Relaxed structures from a DFT study of Mg on Al's site at the threading mixed (a+c) dislocation in AlN (P63mc)

They can include metastable forms and reference structures, such as a clean host or a free molecule. Learned potentials proposed many of the starting structures, and made any amorphous part.

The defect in the dipole's cell (Al335MgN336, charge -1), relaxed in r2SCAN:
672
Lattice="18.421 -18.8895 1.8583 18.7425 18.8895 -2.6399 0 0 9.9566" pbc="T T T"
N 13.545 11.792 -1.686
N 16.705 11.742 -1.468
N 22.89 11.656 -1.547
Al 27.493 7.23 -1.406
N 19.828 11.696 -1.425
N 15.294 14.505 -1.364
Al 25.938 9.851 -1.271
N 21.55 14.375 -1.282
N 18.46 14.417 -1.249
Al 24.438 7.206 -1.076
Al 13.5 9.946 -1.136
Al 26.079 4.577 -1.032
Al 15.113 7.204 -0.987
Al 22.875 9.87 -0.998
Al 24.458 12.518 -1.021
N 17.299 17.149 -0.971
N 20.383 17.094 -0.978
Al 18.262 7.213 -0.875
Al 21.37 7.2 -0.903
Al 16.655 9.921 -0.934
Al 19.786 9.894 -0.888
Al 15.137 12.659 -0.929
Al 16.84 4.513 -0.785
Al 19.964 4.516 -0.756
Al 23.044 4.517 -0.829
Al 18.296 12.6 -0.794
Al 21.402 12.568 -0.823
Al 31.45 1.19 -0.665
Al 24.865 1.851 -0.652
Al 27.917 2.04 -0.743
Al 34.499 0.982 -0.65
Al 18.691 1.816 -0.563
Al 21.782 1.816 -0.584
Al 16.945 15.333 -0.604
Al 20.059 15.282 -0.579
Al 29.569 -0.465 -0.466
Al 23.6 -0.879 -0.357
Al 26.671 -0.798 -0.354
N 31.951 4.731 -0.426
Al 18.894 18.008 -0.279
Al 25.467 -3.559 -0.08
Al 9.442 0.447 -0.063
Al 33.41 3.731 -0.143
N 30.385 -4.285 0.001
N 7.1 4.413 -0.007
Al 28.657 -3.439 0.147
Al 6.551 0.773 0.058
Al 3.493 0.863 0.062
Al 27.198 -6.237 0.21
Al 13.183 -3.687 0.238
N 28.921 4.665 0.303
N 8.84 7.101 0.317
Al 5.432 3.535 0.392
Mg 30.577 3.625 0.533
N 10.378 4.269 0.492
N 27.433 7.262 0.471
N 10.411 9.919 0.477
Al 30.359 -6.121 0.567
N 8.714 -4.672 0.63
Al 8.622 3.43 0.611
N 25.894 9.885 0.613
Al 11.768 -6.38 0.704
Al 7.198 6.207 0.711
N 11.968 7.116 0.668
N 7.168 -7.278 0.789
N 26.037 4.557 0.844
N 24.41 7.211 0.809
N 13.522 9.946 0.781
N 32.633 -1.587 0.919
Al 29.018 6.37 0.864
N 15.128 7.192 0.925
N 22.848 9.888 0.893
N 24.409 12.56 0.866
Al 10.256 -9.027 0.967
Al 10.27 -3.888 0.996
N 13.682 4.41 0.977
N 18.27 7.206 1.028
N 21.365 7.198 0.993
Al 27.471 9.006 1.036
N 16.664 9.922 0.973
N 19.778 9.903 1.012
N 15.157 12.668 0.98
Al 32.227 -3.402 1.112
N 27.966 1.959 1.135
N 16.858 4.493 1.123
N 19.976 4.502 1.144
N 23.043 4.503 1.063
Al 10.366 6.124 1.056
N 18.285 12.617 1.109
N 21.37 12.594 1.074
Al 8.742 -6.423 1.2
N 5.815 -4.578 1.166
N 31.462 1.354 1.227
N 24.885 1.817 1.247
Al 11.94 8.975 1.212
N 34.517 1.022 1.254
N 12.506 1.609 1.341
N 15.613 1.76 1.327
N 18.71 1.797 1.34
N 21.8 1.797 1.317
Al 25.986 6.343 1.306
N 20.012 15.315 1.322
N 16.908 15.353 1.301
N 29.55 -0.53 1.386
Al 27.641 3.762 1.374
Al 13.559 6.257 1.432
Al 24.409 8.982 1.372
Al 13.518 11.787 1.375
N 7.793 -1.973 1.502
N 23.615 -0.905 1.542
N 26.676 -0.839 1.538
Al 15.077 9.023 1.472
Al 22.908 11.65 1.542
N 4.721 -1.839 1.605
N 11.328 -1.33 1.642
N 14.361 -0.998 1.645
N 17.448 -0.922 1.582
N 20.534 -0.913 1.551
Al 34.254 -0.803 1.603
Al 12.166 3.437 1.554
Al 16.717 6.313 1.609
Al 19.842 6.308 1.645
Al 22.932 6.301 1.552
Al 18.222 9.011 1.59
Al 21.333 8.987 1.559
Al 16.691 11.725 1.601
N 18.852 18.047 1.62
N 22.329 -14.389 1.713
N 19.218 -14.341 1.719
Al 7.378 -3.755 1.728
Al 15.327 3.58 1.731
Al 24.622 3.627 1.656
N 33.363 3.774 1.741
Al 19.826 11.685 1.654
Al 15.26 14.455 1.697
N 19.252 -3.618 1.768
N 22.354 -3.622 1.755
N 25.488 -3.593 1.828
Al 31.294 -0.494 1.776
N 9.416 0.479 1.8
Al 18.457 3.61 1.79
Al 21.556 3.607 1.768
Al 18.436 14.39 1.824
Al 21.536 14.353 1.801
Al 18.839 -17.984 1.94
N 16.184 -14.272 1.858
N 20.935 -11.688 1.873
N 24.084 -11.736 1.94
N 22.553 -9.02 1.945
N 20.945 -6.319 1.889
N 24.072 -6.321 1.936
N 16.181 -3.637 1.872
N 6.56 0.813 1.948
Al 26.515 1.005 1.898
N 17.837 -11.645 1.96
N 19.433 -8.993 1.96
N 17.847 -6.31 1.966
Al 4.385 -3.649 1.98
N 28.677 -3.474 2.047
Al 14.134 0.831 2.022
N 3.513 0.892 1.961
Al 17.207 0.894 2.005
Al 20.295 0.903 1.992
Al 23.393 0.916 1.959
Al 29.662 1.601 2.029
Al 33.051 1.993 2.015
N 16.344 -8.978 2.122
N 25.7 -9.026 2.074
N 27.224 -6.258 2.121
N 13.157 -3.759 2.105
Al 17.278 17.117 2.104
Al 20.356 17.069 2.098
Al 20.734 -15.299 2.211
N 14.767 -11.597 2.218
N 14.781 -6.342 2.183
Al 19.029 -1.806 2.224
Al 22.115 -1.802 2.205
Al 25.211 -1.758 2.225
Al 28.312 -1.613 2.232
Al 11.175 0.519 2.187
Al 17.669 -15.262 2.283
Al 15.956 -1.828 2.293
Al 9.493 -1.502 2.341
Al 6.34 -1.023 2.281
Al 3.235 -0.928 2.334
N 5.454 3.57 2.3
Al 19.37 -12.584 2.444
Al 22.474 -12.618 2.428
N 13.264 -8.969 2.434
Al 20.825 -4.509 2.393
Al 23.948 -4.496 2.423
Al 12.906 -1.97 2.402
Al 20.984 -9.904 2.516
Al 19.409 -7.203 2.531
Al 22.513 -7.212 2.509
N 30.409 -6.134 2.489
Al 17.748 -4.51 2.462
N 8.635 3.433 2.5
N 30.329 3.564 2.519
Al 16.307 -12.539 2.613
N 11.718 -11.592 2.638
Al 17.898 -9.883 2.611
Al 24.109 -9.929 2.568
Al 25.655 -7.192 2.621
N 11.715 -6.34 2.583
Al 27.127 -4.405 2.578
N 7.226 6.224 2.62
Al 16.346 -7.207 2.691
Al 14.723 -4.556 2.656
Al 8.192 1.588 2.656
Al 5.109 1.739 2.658
Al 2.026 1.799 2.656
Al 31.854 4.546 2.728
Al 27.25 -9.944 2.767
N 10.203 -8.991 2.847
N 10.145 -3.658 2.766
N 28.946 6.345 2.753
Al 14.834 -9.861 2.861
Al 28.804 -7.115 2.883
N 27.421 8.981 2.92
Al 13.279 -12.514 2.989
Al 13.296 -7.213 3.003
N 32.169 -3.441 2.987
N 10.421 6.124 2.979
N 8.687 -6.362 3.078
Al 11.706 -4.555 3.101
Al 30.422 -4.29 3.085
Al 7.1 4.373 3.055
N 11.975 8.961 3.129
Al 11.785 -9.864 3.246
N 25.921 6.31 3.194
N 27.489 3.648 3.255
N 13.586 6.242 3.342
N 24.368 8.967 3.262
N 13.545 11.791 3.292
Al 10.263 -7.252 3.445
N 12.146 3.447 3.446
Al 29.064 4.587 3.419
N 22.886 6.279 3.448
Al 8.809 7.089 3.377
N 15.094 9.018 3.383
N 22.89 11.656 3.432
N 34.225 -0.769 3.496
N 24.54 3.584 3.547
N 16.711 6.299 3.515
N 19.815 6.292 3.546
N 18.219 9.01 3.494
N 21.311 8.981 3.455
Al 10.383 9.915 3.539
N 16.706 11.74 3.51
N 7.28 -3.667 3.594
N 31.297 -0.531 3.648
N 15.304 3.559 3.637
Al 10.424 4.297 3.578
Al 27.486 7.226 3.558
N 19.828 11.696 3.553
N 15.298 14.499 3.613
Al 8.833 -4.629 3.748
N 18.42 3.585 3.694
N 21.501 3.575 3.667
Al 11.951 7.127 3.729
Al 25.937 9.851 3.706
N 18.461 14.416 3.729
N 21.55 14.375 3.696
N 18.859 -17.953 3.841
N 26.432 0.94 3.805
Al 13.5 9.946 3.842
Al 7.217 -7.261 3.887
N 4.32 -3.603 3.872
N 14.107 0.797 3.917
N 17.169 0.861 3.905
N 20.247 0.868 3.893
N 23.333 0.873 3.861
N 29.541 1.314 3.882
N 33.035 2.043 3.902
Al 26.061 4.575 3.938
Al 24.435 7.206 3.901
Al 32.632 -1.652 3.983
Al 13.659 4.452 4.038
Al 15.113 7.204 3.991
Al 16.655 9.92 4.044
Al 22.874 9.87 3.98
Al 24.458 12.518 3.957
Al 15.138 12.656 4.049
N 17.3 17.148 4.008
N 20.383 17.094 4.001
N 20.748 -15.272 4.114
N 18.986 -1.84 4.123
N 22.075 -1.837 4.107
N 25.172 -1.806 4.127
N 28.261 -1.695 4.131
N 11.157 0.55 4.063
Al 23.037 4.517 4.149
Al 18.261 7.213 4.103
Al 21.369 7.2 4.075
Al 19.786 9.894 4.091
N 17.664 -15.23 4.18
N 15.914 -1.866 4.19
N 9.433 -1.388 4.244
N 6.283 -0.969 4.185
N 3.183 -0.883 4.234
Al 27.887 2.023 4.24
Al 16.839 4.513 4.193
Al 19.961 4.516 4.222
Al 18.297 12.599 4.185
Al 21.402 12.568 4.156
N 19.371 -12.562 4.341
N 22.488 -12.595 4.331
Al 5.829 -4.601 4.263
N 20.795 -4.532 4.293
N 23.929 -4.521 4.331
N 12.886 -2.025 4.282
Al 34.492 0.982 4.33
Al 31.419 1.237 4.339
Al 24.856 1.846 4.323
N 20.981 -9.896 4.416
N 19.386 -7.21 4.427
N 22.505 -7.219 4.413
N 17.706 -4.538 4.356
Al 12.507 1.673 4.411
Al 15.597 1.789 4.402
Al 18.69 1.816 4.415
Al 21.779 1.815 4.394
Al 16.945 15.332 4.374
Al 20.059 15.281 4.4
N 16.292 -12.517 4.502
N 17.879 -9.875 4.504
N 24.12 -9.925 4.476
N 25.664 -7.207 4.534
N 14.663 -4.589 4.541
N 27.122 -4.446 4.495
Al 29.577 -0.489 4.494
N 8.142 1.651 4.547
Al 17.371 -17.041 4.565
N 16.304 -7.221 4.58
Al 7.74 -2.047 4.601
Al 20.516 -0.894 4.628
Al 23.599 -0.881 4.621
Al 26.67 -0.804 4.623
N 1.986 1.841 4.555
N 5.07 1.786 4.558
N 31.851 4.679 4.617
N 27.277 -9.956 4.684
N 14.794 -9.871 4.749
Al 4.69 -1.872 4.682
Al 11.296 -1.215 4.738
Al 14.347 -0.957 4.721
Al 17.433 -0.899 4.66
Al 18.894 18.007 4.699
Al 19.236 -14.374 4.802
Al 22.343 -14.419 4.787
N 28.835 -7.138 4.802
Al 19.24 -3.601 4.847
Al 22.336 -3.602 4.829
Al 33.392 3.714 4.838
N 13.22 -12.534 4.877
N 13.24 -7.238 4.888
Al 25.465 -3.563 4.898
Al 9.442 0.447 4.915
Al 16.184 -14.316 4.95
Al 17.858 -11.667 5.045
Al 20.943 -11.702 4.951
Al 24.076 -11.748 5.008
Al 19.439 -8.995 5.041
Al 22.546 -9.018 5.019
Al 17.851 -6.302 5.049
Al 20.937 -6.308 4.966
Al 24.055 -6.305 5.008
N 11.622 -4.636 4.97
N 30.384 -4.287 4.979
Al 16.18 -3.613 4.957
Al 6.55 0.773 5.037
Al 3.492 0.864 5.04
N 7.098 4.413 4.971
N 11.736 -9.882 5.129
Al 25.679 -9.024 5.141
Al 28.652 -3.448 5.122
Al 16.362 -8.991 5.21
Al 27.196 -6.24 5.189
Al 13.182 -3.688 5.216
Al 14.793 -11.656 5.303
N 10.204 -7.281 5.325
Al 14.801 -6.328 5.277
N 28.94 4.662 5.281
N 8.839 7.101 5.295
Al 5.43 3.535 5.37
N 27.424 7.26 5.438
Al 13.306 -8.996 5.527
Al 30.359 -6.123 5.545
N 10.378 4.269 5.471
N 10.411 9.919 5.456
N 8.714 -4.672 5.609
Al 8.622 3.43 5.589
Al 30.515 3.905 5.644
N 11.968 7.116 5.647
N 25.892 9.884 5.591
Al 11.77 -11.641 5.731
Al 11.768 -6.38 5.682
Al 7.197 6.207 5.689
N 7.168 -7.278 5.767
N 26.042 4.561 5.817
Al 29.005 6.408 5.843
N 24.409 7.211 5.788
N 13.522 9.945 5.759
N 24.408 12.56 5.845
Al 10.255 -9.029 5.946
N 32.638 -1.599 5.891
N 15.128 7.192 5.904
N 22.848 9.888 5.872
Al 10.27 -3.889 5.974
N 13.682 4.41 5.956
N 23.044 4.505 6.042
Al 10.365 6.124 6.035
N 18.27 7.206 6.007
N 21.364 7.199 5.971
Al 27.468 9.006 6.014
N 16.664 9.922 5.951
N 19.778 9.903 5.99
N 15.157 12.667 5.958
N 5.815 -4.578 6.144
Al 32.229 -3.413 6.083
N 27.945 1.955 6.116
N 16.858 4.493 6.101
N 19.977 4.503 6.123
N 18.285 12.616 6.087
N 21.37 12.594 6.052
Al 8.742 -6.423 6.178
N 34.516 1.023 6.234
N 31.466 1.343 6.228
N 24.881 1.82 6.224
Al 11.94 8.975 6.191
N 12.506 1.609 6.319
N 15.613 1.76 6.306
N 18.71 1.797 6.318
N 21.799 1.798 6.295
Al 25.982 6.345 6.289
N 20.013 15.315 6.301
N 16.908 15.351 6.279
N 29.554 -0.522 6.361
Al 27.618 3.748 6.37
Al 13.559 6.257 6.41
Al 24.408 8.983 6.351
Al 13.518 11.787 6.353
N 17.332 -16.999 6.462
N 7.793 -1.973 6.48
N 20.534 -0.912 6.529
N 23.615 -0.903 6.52
N 26.676 -0.837 6.516
Al 12.166 3.437 6.532
Al 22.931 6.302 6.531
Al 15.077 9.023 6.45
Al 21.332 8.987 6.538
Al 22.908 11.65 6.52
N 4.721 -1.84 6.584
N 11.328 -1.33 6.62
N 14.361 -0.998 6.623
N 17.448 -0.922 6.561
Al 34.256 -0.804 6.581
Al 24.622 3.63 6.635
Al 16.717 6.313 6.588
Al 19.842 6.309 6.624
Al 18.222 9.011 6.569
Al 16.691 11.725 6.58
Al 19.826 11.685 6.632
N 18.852 18.045 6.598
N 22.325 -14.389 6.691
N 19.208 -14.341 6.698
Al 7.378 -3.755 6.706
N 19.252 -3.618 6.747
N 22.354 -3.622 6.733
Al 31.313 -0.521 6.748
Al 15.327 3.58 6.709
Al 21.556 3.608 6.747
N 33.391 3.783 6.71
Al 15.259 14.453 6.676
N 16.15 -14.272 6.836
N 25.488 -3.593 6.806
N 9.416 0.479 6.778
Al 18.457 3.61 6.768
Al 18.436 14.39 6.802
Al 21.536 14.353 6.779
Al 18.837 -17.982 6.919
N 20.933 -11.688 6.851
N 24.083 -11.736 6.918
N 17.833 -11.647 6.937
N 19.432 -8.994 6.938
N 22.553 -9.02 6.924
N 17.847 -6.312 6.944
N 20.945 -6.32 6.867
N 24.072 -6.321 6.914
N 16.181 -3.638 6.85
N 6.56 0.813 6.927
N 3.514 0.892 6.939
Al 23.39 0.917 6.938
Al 26.497 1.003 6.884
Al 29.622 1.442 6.915
Al 4.386 -3.649 6.958
N 28.678 -3.469 7.023
Al 14.134 0.831 7
Al 17.206 0.894 6.983
Al 20.294 0.903 6.971
Al 33.054 2.003 6.996
N 16.342 -8.982 7.099
N 25.7 -9.025 7.052
N 27.224 -6.257 7.099
N 13.157 -3.76 7.083
Al 17.277 17.115 7.082
Al 20.356 17.067 7.076
Al 20.728 -15.298 7.188
N 14.762 -11.608 7.188
N 14.781 -6.343 7.162
Al 19.029 -1.806 7.202
Al 22.116 -1.802 7.183
Al 25.21 -1.759 7.203
Al 28.308 -1.615 7.212
Al 11.175 0.518 7.166
Al 17.654 -15.258 7.256
Al 15.956 -1.828 7.271
Al 9.493 -1.501 7.319
Al 6.34 -1.024 7.26
Al 3.235 -0.929 7.312
N 5.455 3.57 7.277
Al 19.369 -12.583 7.422
Al 22.473 -12.618 7.406
N 13.264 -8.973 7.412
Al 17.748 -4.511 7.44
Al 20.825 -4.509 7.371
Al 23.948 -4.495 7.402
Al 12.906 -1.971 7.38
N 30.394 3.699 7.419
Al 20.984 -9.905 7.494
Al 24.109 -9.929 7.546
Al 19.409 -7.203 7.509
Al 22.513 -7.212 7.487
N 30.409 -6.134 7.467
N 8.636 3.433 7.478
Al 16.307 -12.54 7.593
N 11.709 -11.591 7.609
Al 17.898 -9.884 7.589
Al 25.655 -7.191 7.599
N 11.715 -6.342 7.561
Al 14.723 -4.556 7.635
Al 27.128 -4.404 7.557
Al 8.192 1.588 7.634
Al 5.109 1.739 7.636
Al 2.027 1.799 7.634
N 7.227 6.224 7.598
Al 27.25 -9.944 7.745
Al 16.346 -7.209 7.668
N 10.145 -3.66 7.745
Al 31.954 4.617 7.721
N 28.953 6.367 7.718
Al 14.835 -9.863 7.837
N 10.201 -8.993 7.826
Al 28.804 -7.115 7.862
N 27.421 8.981 7.897
Al 13.282 -12.483 7.961
Al 13.296 -7.214 7.981
N 32.17 -3.446 7.96
Al 7.101 4.373 8.033
N 10.421 6.125 7.957
N 8.687 -6.362 8.056
Al 11.706 -4.556 8.079
Al 30.426 -4.291 8.065
N 11.975 8.961 8.108
Al 11.784 -9.861 8.227
N 27.511 3.658 8.222
N 25.929 6.312 8.176
N 24.369 8.967 8.24
N 13.586 6.242 8.321
Al 10.262 -7.252 8.423
N 12.146 3.447 8.424
Al 29.077 4.627 8.43
N 22.888 6.279 8.426
Al 8.809 7.09 8.355
N 15.094 9.019 8.361
N 21.312 8.981 8.434
N 34.223 -0.772 8.474
N 24.553 3.589 8.525
N 16.712 6.299 8.493
N 19.816 6.292 8.524
N 18.219 9.01 8.472
Al 10.383 9.916 8.517
N 7.28 -3.668 8.573
N 31.286 -0.559 8.618
N 15.304 3.559 8.616
N 21.506 3.576 8.645
Al 10.425 4.297 8.556
Al 8.833 -4.629 8.726
N 18.421 3.585 8.672
Al 11.951 7.128 8.707
N 18.86 -17.954 8.82
N 23.339 0.877 8.84
N 26.448 0.952 8.787
N 29.579 1.357 8.81
Al 7.217 -7.261 8.865
N 4.32 -3.603 8.85
N 14.107 0.797 8.896
N 17.17 0.861 8.883
N 20.249 0.869 8.872
N 33.042 2.04 8.875
Al 32.633 -1.662 8.968
N 11.157 0.55 9.041
Al 13.66 4.452 9.016
N 20.751 -15.272 9.091
N 18.987 -1.838 9.101
N 22.076 -1.835 9.084
N 25.174 -1.801 9.104
N 28.261 -1.678 9.103
N 17.672 -15.229 9.152
Al 5.829 -4.601 9.241
N 15.915 -1.865 9.168
N 9.433 -1.388 9.222
N 6.284 -0.969 9.163
N 3.183 -0.884 9.213
N 19.374 -12.561 9.319
N 22.489 -12.595 9.309
N 17.707 -4.536 9.334
N 20.796 -4.53 9.271
N 23.931 -4.519 9.309
N 12.887 -2.025 9.26
N 20.982 -9.895 9.394
N 19.387 -7.209 9.405
N 22.506 -7.218 9.391
Al 12.507 1.673 9.389
Al 15.598 1.79 9.38
Al 17.373 -17.04 9.541
N 16.299 -12.51 9.48
N 17.882 -9.872 9.482
N 24.121 -9.924 9.454
N 25.665 -7.205 9.512
N 14.663 -4.588 9.519
N 27.126 -4.44 9.473
N 8.143 1.651 9.526
N 1.988 1.84 9.533
N 5.071 1.786 9.536
N 16.307 -7.216 9.557
Al 7.741 -2.048 9.579
Al 17.433 -0.898 9.638
Al 20.516 -0.893 9.606
N 27.278 -9.955 9.662
N 14.802 -9.859 9.723
Al 4.69 -1.872 9.661
Al 11.296 -1.215 9.716
Al 14.347 -0.957 9.699
Al 19.243 -14.374 9.78
Al 22.345 -14.418 9.765
N 13.241 -12.483 9.825
N 28.835 -7.136 9.78
Al 19.241 -3.6 9.825
Al 22.337 -3.601 9.807
Al 16.208 -14.312 9.931
Al 20.945 -11.701 9.929
N 13.242 -7.235 9.865
Al 20.938 -6.306 9.944
N 11.623 -4.635 9.948
Al 16.181 -3.612 9.935
Al 17.864 -11.663 10.025
Al 24.077 -11.748 9.986
Al 19.442 -8.993 10.02
Al 22.547 -9.017 9.998
Al 17.853 -6.3 10.028
Al 24.056 -6.303 9.986
N 11.739 -9.875 10.107
Al 25.68 -9.023 10.119
Al 16.368 -8.983 10.189
Al 14.809 -11.635 10.29
N 10.204 -7.279 10.303
Al 14.803 -6.326 10.255
Al 13.31 -8.992 10.507
Al 11.785 -11.633 10.719
N 17.338 -17 11.438
